Relaxed point defects in GeSnTe2Ga8Sb4 (P-42m)

Each is one defect in a periodic cell, named by the atoms that it adds and removes. Nearby atoms may have rearranged, and its site needn't be the most stable one. Unless it was free, the lattice is the bulk crystal's, which may come from another functional.

One Ga vacancy (Ga31Ge4Sb16Sn4Te8), relaxed in r2SCAN+rVV10:
63
Lattice="12.1559 0 0 12.1559 12.1559 0 24.3117 0 12.1884" pbc="T T T"
Ge 12.167 0.011 0.035
Ga 16.809 4.653 1.445
Ga 19.603 7.447 1.379
Ga 7.48 1.401 1.462
Ga 13.579 1.423 1.494
Ga 10.796 4.676 1.472
Ga 13.557 7.48 1.462
Ga 16.832 10.796 1.472
Ga 22.915 10.759 1.467
Sb 21.275 6.092 2.942
Sb 18.248 9.119 2.942
Sb 9.148 0.03 3.001
Sb 18.253 3.067 3.001
Sb 15.222 6.097 3.001
Sb 24.342 9.148 3.001
Sb 15.235 0.1 3.084
Sb 12.256 3.079 3.084
Ga 19.812 4.571 4.525
Ga 16.727 7.656 4.525
Ga 22.721 7.68 4.484
Ga 19.835 10.566 4.484
Ga 22.761 1.621 4.55
Ga 25.933 10.605 4.55
Ga 16.707 1.727 4.687
Ga 26.038 4.551 4.687
Te 24.383 0.071 6.145
Sn 21.227 3.038 6.086
Te 18.145 5.989 6.073
Te 24.281 6.101 6.1
Sn 21.28 9.124 6.091
Sn 27.349 9.071 6.086
Te 30.413 12.125 6.1
Sn 27.577 3.266 6.509
Ga 31.911 7.599 7.565
Ga 19.768 1.607 7.709
Ga 22.704 4.467 7.662
Ga 25.919 7.612 7.709
Ga 28.778 10.548 7.662
Ga 34.9 10.589 7.677
Ga 25.948 1.636 7.825
Sb 30.095 3.081 8.906
Sb 27.392 5.783 8.906
Sb 33.372 6.058 9.16
Sb 30.37 9.06 9.16
Sb 36.466 9.096 9.213
Sb 33.408 12.154 9.213
Sb 24.261 3.051 9.265
Sb 39.518 12.105 9.265
Ga 31.63 4.611 10.562
Ga 28.923 7.318 10.562
Ga 29.055 1.428 10.678
Ga 37.896 4.743 10.678
Ga 35.032 7.44 10.714
Ga 43.907 10.72 10.714
Ga 35.031 1.383 10.777
Ga 37.851 10.719 10.777
Ge 30.337 6.025 12.116
Ge 30.393 0.011 12.179
Te 27.343 3.032 12.16
Te 33.384 3.056 12.166
Ge 36.479 6.082 12.179
Te 33.427 9.115 12.176
Te 39.523 9.072 12.166
